Relaxed point defects in Ga4GeSb2Te (I-42m)

Each is one defect in a periodic cell, named by the atoms that it adds and removes. Nearby atoms may have rearranged, and its site needn't be the most stable one. Unless it was free, the lattice is the bulk crystal's, which may come from another functional.

One Te vacancy (Ga24Ge6Sb12Te5, charge -2), loosely relaxed in r2SCAN+rVV10:
47
Lattice="3.0112 -9.0336 -6.0235 3.0112 9.0336 -6.0235 9.0336 -3.0112 6.0235" pbc="T T T"
Sb 6.201 -2.921 -8.804
Sb 8.848 -0.15 -8.789
Ga 4.181 1.873 -7.675
Ga 4.402 -4.409 -7.587
Te 6.046 -6.07 -6.062
Ge 3.059 -3.056 -6.051
Ga 6.997 -0.914 -6.145
Ge 8.801 -2.819 -6.04
Te 12.052 -0.026 -6.024
Ga 4.756 -1.63 -4.988
Ga 7.639 1.329 -4.922
Ga 4.491 -7.738 -4.51
Ga 13.843 -4.511 -4.514
Ga 7.707 -4.438 -4.543
Ga 10.41 -1.685 -4.537
Ga 4.369 4.425 -4.456
Sb 3.201 -0.114 -3.226
Sb 6.11 2.899 -3.181
Sb 9.091 -6.104 -3.061
Sb 6.003 -3.066 -3.074
Sb 3.067 -6.022 -3.045
Sb 12.117 -3.066 -3.047
Sb 9.048 0.016 -3.029
Sb 9.015 6.034 -3.011
Ga 7.381 -7.426 -1.557
Ga 1.499 -1.344 -1.556
Ga 4.666 1.369 -1.571
Ga 7.198 4.741 -1.555
Ga 10.702 -4.703 -1.491
Ga 7.366 -1.406 -1.531
Ga 10.608 1.431 -1.466
Ga 10.682 -10.709 -1.44
Ga 4.692 -4.664 -1.444
Te 9.035 -3.036 -0.059
Ge 6.079 -6.057 -0.002
Te 3.026 -3.022 0.006
Ge 0.082 -0.034 -0.012
Ge 5.979 -0.018 -0.033
Te 8.973 3.099 -0.013
Ge 11.998 0.085 0.066
Ga 10.677 -7.394 1.445
Ga 10.698 -1.467 1.448
Ga 7.447 1.31 1.407
Ga 7.395 -4.652 1.477
Ga 4.565 -1.308 1.553
Sb 9.056 -6.013 3.009
Sb 9.06 -0.085 2.975

One Te vacancy (Ga24Ge6Sb12Te5, charge -1, atomic moments summing to 0.5 μB), loosely relaxed in r2SCAN+rVV10:
47
Lattice="3.0112 -9.0336 -6.0235 3.0112 9.0336 -6.0235 9.0336 -3.0112 6.0235" pbc="T T T"
Sb 6.172 -2.894 -8.8
Sb 8.846 -0.116 -8.81
Ga 4.409 -4.405 -7.564
Ga 4.19 1.9 -7.646
Ga 7.118 -1.093 -6.531
Ge 3.078 -3.014 -6.067
Te 6.044 -6.055 -6.044
Ge 8.888 -2.892 -6.037
Ge 9.043 2.957 -6.05
Te 6.026 6.003 -6.03
Ge 2.963 3.1 -5.925
Ga 4.754 -1.59 -4.926
Ga 7.603 1.325 -4.88
Ga 4.458 -7.721 -4.526
Ga 13.816 -4.46 -4.505
Ga 7.724 -4.438 -4.531
Ga 10.426 -1.671 -4.545
Ga 4.398 4.44 -4.443
Sb 3.191 -0.102 -3.195
Sb 6.1 2.891 -3.152
Sb 3.047 -6.008 -3.062
Sb 6.035 -3.044 -3.073
Sb 9.092 -6.094 -3.035
Sb 12.107 -3.028 -3.02
Sb 9.018 -0.019 -3.03
Sb 9.019 6.023 -3.013
Ga 1.475 -1.362 -1.557
Ga 7.386 -7.421 -1.544
Ga 4.676 -4.657 -1.478
Ga 10.7 -4.668 -1.484
Ga 7.352 -1.404 -1.482
Ga 4.655 1.371 -1.536
Ga 10.61 1.412 -1.482
Ga 7.266 4.694 -1.537
Ga 10.686 -10.698 -1.448
Te 9.044 -9.043 -0.016
Te 9.019 -3.043 -0.034
Ge 0.072 -0.032 -0.023
Ge 5.96 -0.015 0.006
Te 8.994 3.077 0.006
Ga 10.69 -7.368 1.429
Ga 7.439 1.318 1.429
Ga 7.365 -4.676 1.478
Ga 10.692 -1.468 1.466
Ga 4.545 -1.346 1.559
Sb 9.043 -6.024 2.993
Sb 9.065 -0.068 2.983

One Te vacancy (Ga24Ge6Sb12Te5, charge -3, atomic moments summing to 0.6 μB), loosely relaxed in r2SCAN+rVV10:
47
Lattice="3.0112 -9.0336 -6.0235 3.0112 9.0336 -6.0235 9.0336 -3.0112 6.0235" pbc="T T T"
Sb 6.298 -2.877 -8.775
Sb 8.914 -0.24 -8.844
Ga 4.473 -4.363 -7.592
Ga 4.529 1.499 -7.459
Ge 8.885 -2.95 -6.284
Te 6.035 -6.083 -6.078
Ge 3.071 -3.057 -6.059
Ge 3.104 2.991 -6.055
Ge 3.064 8.986 -5.985
Ga 5.823 0.167 -5.857
Ga 4.568 -1.602 -4.758
Ga 7.617 1.455 -4.78
Ga 7.714 -4.398 -4.65
Ga 10.332 -1.746 -4.66
Ga 4.514 -7.764 -4.491
Ga 4.332 4.424 -4.475
Ga 13.801 -4.482 -4.448
Sb 3.039 -6.08 -3.054
Sb 9.079 -6.059 -3.076
Sb 6.026 -3.069 -3.086
Sb 12.076 -3 -3.07
Sb 3.069 -0.104 -3.088
Sb 9.063 -0.017 -3.089
Sb 6.078 2.936 -3.14
Ga 7.375 -7.465 -1.595
Ga 7.372 4.627 -1.582
Ga 10.714 -10.716 -1.457
Ga 4.7 -4.714 -1.504
Ga 10.755 -4.698 -1.543
Ga 1.424 -1.411 -1.468
Ga 7.419 -1.422 -1.547
Ga 4.679 1.34 -1.548
Ga 10.698 1.308 -1.49
Te 9.094 -3.043 -0.062
Ge 6.047 -0.04 -0.052
Te 9.045 -9.07 -0.035
Ge 6.081 -6.085 -0.025
Te 3.062 -3.045 0.005
Te 9.07 3.015 -0.042
Ga 10.725 -7.446 1.416
Ga 7.453 -4.689 1.423
Ga 10.745 -1.403 1.442
Ga 7.452 1.337 1.41
Ga 4.628 -1.299 1.517
Sb 9.08 -6.073 2.988
Sb 6.073 -3.026 2.953
Sb 9.083 -0.039 2.982

One Sb vacancy (Ga24Ge6Sb11Te6, charge +3), relaxed in r2SCAN+rVV10:
47
Lattice="3.0112 -9.0336 -6.0235 3.0112 9.0336 -6.0235 9.0336 -3.0112 6.0235" pbc="T T T"
Sb 6.044 -3.026 -9.034
Sb 9.028 0.015 -8.974
Ga 4.405 -4.434 -7.544
Ga 7.641 -1.658 -7.484
Ga 4.113 1.381 -7.21
Ge 3.108 -2.986 -6.095
Te 6.045 -6.011 -6.043
Ge 9.038 -3.008 -6.032
Te 6.03 -0.021 -5.997
Ge 9.057 2.926 -5.956
Ge 2.995 3.108 -5.989
Te 5.993 6.059 -6
Ga 4.632 -7.938 -4.853
Ga 13.705 -4.449 -4.553
Ga 10.377 -1.619 -4.554
Ga 7.691 -4.395 -4.548
Ga 4.35 -1.634 -4.51
Ga 7.628 1.616 -4.491
Ga 4.429 4.386 -4.509
Sb 6.024 -3.02 -3.052
Sb 12.06 -3.017 -3.092
Sb 9.069 -6.027 -3.043
Sb 3.022 0.027 -3.017
Sb 9.006 -0.031 -3.005
Sb 6.039 3.021 -2.994
Sb 12.036 2.997 -2.952
Sb 9.018 6.028 -3.01
Ga 10.669 -10.632 -1.54
Ga 7.422 -7.337 -1.505
Ga 10.663 -4.631 -1.49
Ga 1.399 -1.344 -1.503
Ga 4.679 1.369 -1.478
Ga 10.601 1.354 -1.471
Ga 7.403 4.653 -1.457
Ga 7.388 -1.399 -1.438
Ga 4.905 -4.393 -1.165
Ge 11.947 5.994 -0.063
Te 9.003 -9.041 -0.042
Te 9.042 -3.026 -0.001
Ge 6.022 -0.002 0
Te 9.034 3.018 -0.013
Ga 10.418 -7.123 1.167
Ga 7.414 1.372 1.44
Ga 7.405 -4.63 1.493
Ga 10.673 -1.389 1.46
Ga 4.654 -1.345 1.494
Sb 9.045 0.006 2.965

One Sb vacancy (Ga24Ge6Sb11Te6, charge -3), loosely relaxed in r2SCAN+rVV10:
47
Lattice="3.0112 -9.0336 -6.0235 3.0112 9.0336 -6.0235 9.0336 -3.0112 6.0235" pbc="T T T"
Sb 6.05 -2.994 -9.069
Ga 4.936 1.802 -7.767
Ga 4.471 -4.378 -7.476
Ga 7.729 -1.608 -7.516
Ge 3.239 2.948 -6.204
Te 5.967 -6.052 -5.963
Ge 9.064 -3.045 -6.034
Te 6.073 -0.04 -5.992
Ge 3.07 -3.077 -5.945
Ge 14.964 -2.899 -5.924
Ga 7.64 -4.412 -4.575
Ga 13.6 -4.407 -4.562
Ga 10.471 -1.683 -4.561
Ga 7.721 1.637 -4.592
Ga 4.4 4.425 -4.616
Ga 4.481 -1.679 -4.515
Ga 2.397 -4.733 -4.16
Ga 3.351 -7.283 -3.99
Sb 5.741 -8.793 -3.081
Sb 6.032 3.016 -3.062
Sb 9.054 -6.043 -3.001
Sb 3.049 -0.018 -2.994
Sb 9.052 -0.035 -3.023
Sb 5.974 -3.16 -2.936
Sb 12.113 -2.976 -2.92
Ga 4.058 -4.928 -1.807
Ga 10.791 1.335 -1.551
Ga 10.594 -10.646 -1.468
Ga 7.332 -7.412 -1.466
Ga 7.347 -1.41 -1.493
Ga 7.424 4.63 -1.505
Ga 10.715 -4.693 -1.418
Ga 1.299 -1.29 -1.405
Ga 4.632 1.444 -1.444
Ge 5.87 -5.92 -0.176
Te 9.057 2.931 -0.062
Te 9.024 -8.987 0.029
Te 9.059 -2.999 -0.001
Te 2.996 -2.932 -0.024
Ge 6.004 0.013 0.005
Ga 7.38 -4.709 1.392
Ga 10.821 -1.367 1.399
Ga 4.484 -1.242 1.487
Ga 7.43 1.339 1.489
Sb 9.226 -6.1 2.938
Sb 5.993 -2.97 2.945
Sb 9.116 -0.023 2.998

One Sb vacancy (Ga24Ge6Sb11Te6, charge +1), relaxed in r2SCAN+rVV10:
47
Lattice="3.0112 -9.0336 -6.0235 3.0112 9.0336 -6.0235 9.0336 -3.0112 6.0235" pbc="T T T"
Sb 6.056 -2.981 -9.084
Ga 4.437 -4.355 -7.558
Ga 7.68 -1.575 -7.554
Ga 4.111 1.389 -7.256
Ge 9.039 -2.97 -6.076
Te 5.981 -5.991 -6.043
Ge 3.011 -3.127 -6.023
Te 6.009 -0.034 -6.002
Ge 9.103 2.902 -5.936
Ga 7.675 -4.396 -4.624
Ga 13.715 -4.386 -4.608
Ga 4.305 -1.682 -4.554
Ga 10.411 -1.626 -4.576
Ga 3.956 -7.201 -4.538
Ga 7.623 1.605 -4.491
Ga 4.423 4.396 -4.536
Sb 5.797 -8.804 -3.089
Sb 9.028 -6.04 -3.066
Sb 12.017 -3.088 -3.064
Sb 6.026 -3.024 -3.073
Sb 3.014 0.003 -3.02
Sb 9.036 -0.027 -3.002
Sb 6.016 3.023 -2.995
Ga 10.617 -10.684 -1.534
Ga 7.4 -7.42 -1.518
Ga 1.357 -1.351 -1.485
Ga 4.628 1.385 -1.465
Ga 10.671 1.417 -1.52
Ga 7.41 4.681 -1.499
Ga 10.642 -4.738 -1.449
Ga 7.385 -1.392 -1.448
Ga 4.94 -4.413 -1.166
Te 9.047 3.039 -0.054
Ge 12.025 -11.964 -0.019
Te 9.049 -9.057 -0.011
Te 3.006 -2.966 0.011
Te 9.046 -3.041 -0.013
Ge 6.019 0.022 -0.005
Ge 12.015 0.09 0.017
Ga 7.44 1.381 1.44
Ga 11.12 -7.899 1.525
Ga 7.519 -4.721 1.519
Ga 10.668 -1.389 1.471
Ga 4.559 -1.24 1.492
Sb 5.999 -3.006 2.931
Sb 9.28 -6.203 2.985
Sb 9.047 0.009 2.992

One Sb vacancy (Ga24Ge6Sb11Te6, charge -1), relaxed in r2SCAN+rVV10:
47
Lattice="3.0112 -9.0336 -6.0235 3.0112 9.0336 -6.0235 9.0336 -3.0112 6.0235" pbc="T T T"
Sb 6.09 -2.899 -9.002
Ga 4.453 -4.338 -7.546
Ga 4.91 2.122 -7.471
Ga 7.724 -1.481 -7.441
Te 6.024 -5.99 -6.058
Ge 3.036 -3.059 -6.035
Ge 9.056 -2.945 -5.973
Ge 8.995 2.918 -6.04
Ge 3.083 3.043 -6.04
Te 5.973 5.993 -6.044
Te 6.026 0.007 -5.934
Ga 3.903 -7.134 -4.599
Ga 7.615 -4.348 -4.536
Ga 13.707 -4.301 -4.528
Ga 4.407 -1.749 -4.506
Ga 10.491 -1.621 -4.479
Ga 7.701 1.553 -4.468
Ga 4.354 4.451 -4.502
Sb 5.792 -8.769 -3.115
Sb 9.131 -5.963 -3.058
Sb 8.962 6.018 -3.081
Sb 3.017 -0.061 -3.025
Sb 6.025 3.024 -3.016
Sb 5.786 -3.336 -2.899
Sb 12.309 -2.748 -2.913
Sb 8.975 -0.114 -2.905
Ga 10.63 -10.695 -1.569
Ga 7.427 -7.361 -1.54
Ga 4.125 -5.229 -1.458
Ga 10.808 -4.558 -1.493
Ga 1.331 -1.428 -1.495
Ga 4.637 1.364 -1.495
Ga 10.669 1.36 -1.457
Ga 7.242 -1.55 -1.445
Ga 7.369 4.665 -1.442
Te 9.031 -9.056 -0.065
Ge 12.027 -11.986 -0.042
Te 9.037 -3.052 -0.01
Ge 5.985 -0.016 0.004
Te 9.063 3.055 0.001
Ga 11.09 -7.869 1.433
Ga 7.394 -4.72 1.433
Ga 10.74 -1.417 1.428
Ga 7.443 1.363 1.432
Ga 4.49 -1.287 1.465
Sb 9.163 -6.221 2.926
Sb 9.1 -0.001 2.964

One Sb vacancy (Ga24Ge6Sb11Te6, charge +2, atomic moments summing to 0.4 μB), relaxed in r2SCAN+rVV10:
47
Lattice="3.0112 -9.0336 -6.0235 3.0112 9.0336 -6.0235 9.0336 -3.0112 6.0235" pbc="T T T"
Sb 6.037 -3.011 -9.038
Sb 8.99 0.047 -9.012
Ga 4.412 -4.427 -7.535
Ga 7.665 -1.651 -7.494
Ga 4.222 1.469 -7.334
Ge 3.068 -3.029 -6.078
Te 6.011 -6.032 -6.023
Ge 9.037 -3.018 -6.033
Te 6.036 -0.021 -6.015
Ge 9.052 2.931 -5.968
Ge 3.023 3.095 -6.017
Ga 4.387 -7.698 -4.629
Ga 7.675 -4.409 -4.566
Ga 13.697 -4.434 -4.574
Ga 10.394 -1.628 -4.57
Ga 4.347 -1.645 -4.548
Ga 7.628 1.612 -4.498
Ga 4.415 4.401 -4.517
Sb 6.021 -3.017 -3.062
Sb 12.055 -3.028 -3.086
Sb 9.061 -6.034 -3.042
Sb 3.029 0.013 -3.022
Sb 9.023 -0.029 -3.012
Sb 6.024 3.02 -2.999
Sb 12.068 2.984 -2.974
Ga 10.665 -10.655 -1.528
Ga 7.413 -7.361 -1.505
Ga 10.665 -4.647 -1.478
Ga 7.387 -1.391 -1.451
Ga 1.384 -1.332 -1.494
Ga 4.661 1.374 -1.466
Ga 10.63 1.367 -1.482
Ga 7.402 4.65 -1.468
Ga 4.872 -4.418 -1.208
Te 9.021 -9.035 -0.033
Te 2.982 -2.968 0.015
Te 9.038 -3.031 -0.009
Ge 6.024 0.001 -0.002
Te 9.032 3.006 -0.02
Ge 11.978 6.023 -0.036
Ga 10.586 -7.321 1.342
Ga 10.7 -1.4 1.438
Ga 7.408 -4.641 1.489
Ga 4.637 -1.326 1.487
Ga 7.421 1.359 1.454
Sb 6.001 -3.004 2.996
Sb 9.065 -0.013 2.967

One Sb vacancy (Ga24Ge6Sb11Te6, charge -2, atomic moments summing to 0.5 μB), loosely relaxed in r2SCAN+rVV10:
47
Lattice="3.0112 -9.0336 -6.0235 3.0112 9.0336 -6.0235 9.0336 -3.0112 6.0235" pbc="T T T"
Ge 5.962 0.21 -11.87
Ga 6.165 1.982 -9.844
Sb 6.068 -2.962 -9.089
Ga 4.804 1.704 -7.669
Ga 4.512 -4.391 -7.524
Ga 7.744 -1.57 -7.53
Ge 3.07 -3.066 -6.054
Ge 9.079 -3.002 -6.051
Ge 3.207 2.967 -6.145
Te 5.995 -6.055 -6
Te 6.053 -0.078 -5.957
Ge 9.054 2.96 -6.039
Ga 7.653 -4.414 -4.644
Ga 13.627 -4.359 -4.565
Ga 4.431 4.432 -4.605
Ga 4.395 -1.709 -4.51
Ga 10.457 -1.664 -4.547
Ga 7.718 1.571 -4.533
Sb 5.715 -8.741 -3.113
Sb 9.046 -6.046 -3.059
Sb 6.065 3.022 -3.062
Sb 5.98 -3.172 -2.999
Sb 9.051 -0.069 -2.962
Sb 3.031 -0.019 -2.985
Sb 12.069 -2.992 -2.938
Ga 4.445 -4.971 -1.612
Ga 10.65 -10.669 -1.501
Ga 7.375 -7.441 -1.529
Ga 10.685 -4.707 -1.471
Ga 7.324 -1.455 -1.45
Ga 10.785 1.348 -1.515
Ga 4.646 1.456 -1.479
Ga 7.438 4.655 -1.502
Ga 1.315 -1.263 -1.339
Te 3.028 -2.982 -0.056
Te 9.078 2.964 -0.051
Te 9.024 -9.016 -0.021
Te 9.051 -3.04 0
Ge 5.974 0.004 -0.013
Ga 10.8 -1.378 1.409
Ga 7.439 1.341 1.436
Ga 11.069 -7.763 1.458
Ga 7.435 -4.701 1.474
Ga 4.466 -1.236 1.497
Sb 5.998 -2.959 2.931
Sb 9.229 -6.075 2.994
Sb 9.111 -0.01 2.972

One Sb vacancy (Ga24Ge6Sb11Te6, charge -4, atomic moments summing to 0.6 μB), loosely relaxed in r2SCAN+rVV10:
47
Lattice="3.0112 -9.0336 -6.0235 3.0112 9.0336 -6.0235 9.0336 -3.0112 6.0235" pbc="T T T"
Sb 6.037 -2.99 -9.053
Ga 4.889 1.919 -7.855
Ga 7.715 -1.597 -7.505
Ga 4.448 -4.375 -7.449
Ge 3.197 2.963 -6.195
Te 6.006 -6.055 -5.98
Ge 9.059 -3.025 -6.027
Te 6.033 -0.024 -6.026
Ge 3.014 -3.119 -5.903
Ge 3.02 -8.847 -5.844
Ga 7.651 -4.399 -4.566
Ga 13.634 -4.348 -4.551
Ga 7.715 1.623 -4.628
Ga 4.389 4.435 -4.62
Ga 4.474 -1.706 -4.525
Ga 10.473 -1.682 -4.545
Ga 2.161 -4.796 -4.154
Ga 3.564 -7.125 -3.927
Sb 5.808 -8.857 -3.099
Sb 6.04 3.017 -3.079
Sb 9.049 -6.047 -2.997
Sb 3.043 -0.03 -3
Sb 9.053 -0.019 -3.025
Sb 5.962 -3.183 -2.932
Sb 12.11 -2.96 -2.902
Ga 4.077 -5.107 -1.943
Ga 7.334 -7.441 -1.467
Ga 7.356 -1.427 -1.514
Ga 4.651 1.433 -1.465
Ga 10.763 1.379 -1.527
Ga 7.408 4.651 -1.51
Ga 10.639 -10.671 -1.43
Ga 10.74 -4.708 -1.425
Ga 1.301 -1.287 -1.359
Ge 5.878 -5.93 -0.194
Te 3.023 -2.988 -0.065
Te 9.042 -8.998 0.035
Te 9.057 -3.014 -0.007
Ge 6.016 -0.007 -0.007
Te 9.038 2.975 -0.038
Ga 7.355 -4.723 1.398
Ga 10.804 -1.361 1.403
Ga 4.512 -1.299 1.472
Ga 7.42 1.337 1.49
Sb 9.165 -6.033 2.957
Sb 6.018 -2.976 2.96
Sb 9.108 -0.025 3.009

One Ge vacancy (Ga24Ge5Sb12Te6, charge -4), relaxed in r2SCAN+rVV10:
47
Lattice="3.0112 -9.0336 -6.0235 3.0112 9.0336 -6.0235 9.0336 -3.0112 6.0235" pbc="T T T"
Sb 5.98 -2.912 -9.126
Ga 4.414 -4.381 -7.566
Ga 7.703 -1.653 -7.566
Ga 4.358 1.678 -7.56
Te 5.981 -6.052 -6.037
Ge 9.059 -3.012 -6.041
Te 6.014 0 -6.05
Ge 3.018 3.042 -6.032
Ga 3.961 -8.077 -5.019
Ga 14.066 -3.99 -4.944
Ga 7.646 -4.42 -4.606
Ga 7.652 1.632 -4.556
Ga 4.343 -1.611 -4.537
Ga 10.443 -1.638 -4.538
Ga 4.395 4.435 -4.537
Sb 5.92 -8.956 -3.125
Sb 3.068 -6.119 -3.126
Sb 12.125 -3.056 -3.093
Sb 9.033 -6.044 -3.017
Sb 6.009 -3.031 -3.028
Sb 9.042 0 -3.004
Sb 6.023 3.016 -3.004
Sb 2.923 -0.052 -2.948
Ga 7.366 -7.464 -1.478
Ga 4.585 -4.688 -1.485
Ga 10.705 -4.625 -1.503
Ga 7.378 -1.378 -1.464
Ga 4.612 1.367 -1.483
Ga 10.677 1.444 -1.479
Ga 7.462 4.641 -1.479
Ga 11.061 -11.036 -1.01
Ga 1.026 -1.001 -1.038
Te 9.051 -9.052 0
Ge 6.03 -6.019 -0.013
Ge 12.044 -6.049 -0.011
Te 3.006 -2.983 -0.009
Te 9.029 -3.007 0.005
Ge 5.991 -0.012 0.024
Te 9.071 3.049 0.043
Ga 10.635 -7.396 1.531
Ga 7.365 -4.665 1.533
Ga 10.691 -1.333 1.521
Ga 7.445 1.341 1.471
Ga 4.636 -1.411 1.556
Sb 9.096 -5.9 3.086
Sb 6.142 -2.945 3.111
Sb 8.974 -0.084 3.091

One Ge vacancy (Ga24Ge5Sb12Te6, charge +2), relaxed in r2SCAN+rVV10:
47
Lattice="3.0112 -9.0336 -6.0235 3.0112 9.0336 -6.0235 9.0336 -3.0112 6.0235" pbc="T T T"
Sb 6.078 -3.07 -9.135
Sb 9.067 -0.061 -8.996
Sb 5.927 3.078 -8.985
Ga 4.377 -4.283 -7.499
Ga 7.578 -1.676 -7.479
Ga 4.342 1.526 -7.515
Te 6.067 -5.948 -6.083
Ge 9.034 -3.02 -6.065
Ge 3.021 -2.92 -6.028
Te 5.968 -0.039 -5.987
Te 12.005 0.087 -5.954
Ge 3.02 2.929 -6.018
Ge 9.009 3.018 -5.989
Te 5.953 6.019 -5.977
Ga 14.103 -4.414 -4.97
Ga 10.464 -1.736 -4.572
Ga 7.7 1.523 -4.568
Ga 7.651 -4.309 -4.519
Ga 4.455 4.25 -4.537
Ga 4.26 -1.612 -4.387
Ga 4.752 -7.25 -4.218
Sb 12.304 -3.097 -3.285
Sb 8.955 5.935 -3.052
Sb 9.052 -5.971 -3.047
Sb 5.99 -2.992 -2.968
Sb 9.065 -0.127 -3.04
Sb 6.054 2.867 -3.02
Sb 11.994 2.982 -2.932
Sb 2.744 -0.074 -2.743
Ga 10.261 -10.267 -1.828
Ga 10.791 -4.611 -1.61
Ga 7.401 -7.315 -1.496
Ga 10.645 1.25 -1.484
Ga 4.614 1.287 -1.477
Ga 7.348 4.548 -1.456
Ga 4.624 -4.611 -1.43
Ga 7.423 -1.404 -1.439
Ga 0.945 -1.402 -1.047
Te 9.107 3.002 -0.087
Te 9.093 -3.036 -0.039
Ge 6.058 0.006 -0.007
Ga 7.464 -4.662 1.449
Ga 4.65 -1.379 1.412
Ga 7.409 1.457 1.42
Ga 10.691 -7.275 1.483
Ga 10.691 -1.455 1.516
Sb 9.09 0.092 2.963

One Ge vacancy (Ga24Ge5Sb12Te6, charge -2), loosely relaxed in r2SCAN+rVV10:
47
Lattice="3.0112 -9.0336 -6.0235 3.0112 9.0336 -6.0235 9.0336 -3.0112 6.0235" pbc="T T T"
Sb 5.967 -2.904 -9.107
Ga 4.453 -4.361 -7.494
Ga 7.675 -1.648 -7.531
Ga 4.371 1.648 -7.538
Te 6.012 -6.032 -5.986
Ge 3.019 -3.017 -6.004
Ge 9.059 -3.006 -6.03
Te 6.002 -0.007 -6.017
Ge 3.02 3.047 -6.037
Ge 9.032 2.985 -6.015
Ga 4.062 -8.055 -4.981
Ga 14.035 -4.044 -4.931
Ga 7.668 -4.396 -4.567
Ga 4.351 -1.64 -4.489
Ga 10.456 -1.645 -4.541
Ga 7.635 1.621 -4.541
Ga 4.373 4.456 -4.547
Sb 5.929 -8.96 -3.069
Sb 3.063 -6.137 -3.1
Sb 12.137 -3.058 -3.084
Sb 9.046 -6.028 -2.986
Sb 6.023 -3.03 -2.989
Sb 9.042 -0.012 -3.008
Sb 6.009 3.031 -3.019
Sb 9.053 6.014 -2.97
Sb 2.951 0.007 -2.92
Sb 12.051 3.085 -2.928
Ga 7.396 -7.461 -1.483
Ga 4.58 -4.682 -1.498
Ga 10.718 -4.628 -1.483
Ga 10.629 1.415 -1.45
Ga 7.402 -1.387 -1.44
Ga 4.636 1.407 -1.446
Ga 7.426 4.6 -1.439
Ga 0.935 -0.903 -1.294
Te 9.145 -9.139 0.004
Te 9.043 -3.013 0.032
Te 2.888 -2.883 -0.029
Ge 6.012 -0.007 0.024
Te 9.056 3.028 0.062
Ga 10.678 -7.414 1.516
Ga 7.358 -4.683 1.507
Ga 4.607 -1.362 1.523
Ga 10.716 -1.33 1.502
Ga 7.409 1.345 1.503
Sb 9.055 -0.028 3.081
Ga 8.058 -2.046 4.627

One Ge vacancy (Ga24Ge5Sb12Te6, charge -3, atomic moments summing to 0.6 μB), loosely relaxed in r2SCAN+rVV10:
47
Lattice="3.0112 -9.0336 -6.0235 3.0112 9.0336 -6.0235 9.0336 -3.0112 6.0235" pbc="T T T"
Sb 5.967 -2.905 -9.125
Ga 7.685 -1.652 -7.556
Ga 4.36 1.665 -7.553
Ga 4.425 -4.377 -7.546
Te 5.986 -6.047 -6.024
Ge 3.017 -3.026 -6.027
Ge 9.058 -3.008 -6.043
Te 6.009 0.001 -6.04
Ge 9.041 3.009 -6.015
Ga 3.983 -8.091 -5.027
Ga 14.057 -4.006 -4.954
Ga 7.652 -4.412 -4.602
Ga 4.351 -1.624 -4.525
Ga 10.445 -1.641 -4.541
Ga 7.643 1.631 -4.548
Ga 4.379 4.44 -4.539
Sb 5.918 -8.951 -3.098
Sb 3.069 -6.129 -3.111
Sb 12.129 -3.058 -3.092
Sb 9.035 -6.034 -3.007
Sb 6.017 -3.033 -3.015
Sb 9.037 -0.007 -3.007
Sb 6.016 3.026 -3.009
Sb 2.941 -0.024 -2.943
Ga 7.378 -7.456 -1.476
Ga 4.587 -4.685 -1.489
Ga 10.708 -4.629 -1.497
Ga 7.385 -1.384 -1.454
Ga 4.625 1.386 -1.468
Ga 10.653 1.424 -1.468
Ga 7.449 4.635 -1.472
Ga 1.027 -0.99 -1.153
Ga 11.072 -11.062 -1.137
Te 9.091 -9.075 0.013
Te 9.034 -3.011 0.019
Te 2.966 -2.946 -0.005
Ge 6.003 -0.007 0.022
Ge 12.046 0.029 -0.007
Te 9.061 3.041 0.044
Ga 10.665 -7.395 1.526
Ga 7.362 -4.663 1.534
Ga 10.693 -1.331 1.517
Ga 7.428 1.34 1.49
Ga 4.631 -1.378 1.551
Sb 9.071 -5.926 3.099
Sb 6.111 -2.961 3.098
Sb 8.998 -0.072 3.096

One Ge vacancy (Ga24Ge5Sb12Te6, charge +1, atomic moments summing to 0.6 μB), loosely relaxed in r2SCAN+rVV10:
47
Lattice="3.0112 -9.0336 -6.0235 3.0112 9.0336 -6.0235 9.0336 -3.0112 6.0235" pbc="T T T"
Sb 6.038 -3.038 -9.134
Sb 9.075 -0.094 -9.002
Sb 5.939 3.047 -9.001
Ga 4.384 -4.307 -7.509
Ga 7.586 -1.699 -7.487
Ga 4.327 1.551 -7.506
Te 6.067 -5.988 -6.087
Ge 9.031 -3.033 -6.051
Ge 3.025 -2.95 -6.031
Te 5.995 -0.03 -6.017
Ge 9.016 2.998 -5.991
Te 5.917 6.06 -6.05
Te 12.037 0.03 -5.939
Ga 14.012 -4.328 -4.934
Ga 7.682 1.545 -4.56
Ga 4.432 4.317 -4.565
Ga 7.661 -4.351 -4.511
Ga 10.432 -1.728 -4.539
Ga 4.316 -1.614 -4.462
Ga 4.707 -7.345 -4.285
Sb 12.215 -3.096 -3.194
Sb 9.053 -6.012 -3.021
Sb 5.999 -3.006 -2.991
Sb 9.062 -0.082 -3.025
Sb 6.044 2.929 -3.041
Sb 8.968 5.926 -3.037
Sb 2.846 -0.076 -2.858
Sb 12.069 3.067 -2.878
Ga 10.393 -10.395 -1.742
Ga 7.402 -7.364 -1.483
Ga 10.747 -4.613 -1.55
Ga 7.421 -1.404 -1.451
Ga 4.644 1.293 -1.522
Ga 10.661 1.325 -1.494
Ga 4.632 -4.626 -1.439
Ga 7.364 4.545 -1.439
Ga 0.936 -1.096 -1.055
Te 9.056 -3.038 -0.013
Ge 6.035 -0.021 -0.015
Ge 12.044 -0.036 -0.013
Te 9.064 2.977 -0.035
Ga 4.636 -1.424 1.393
Ga 7.382 1.392 1.436
Ga 10.69 -7.276 1.504
Ga 7.458 -4.707 1.485
Ga 10.722 -1.446 1.476
Sb 9.105 0.051 2.961
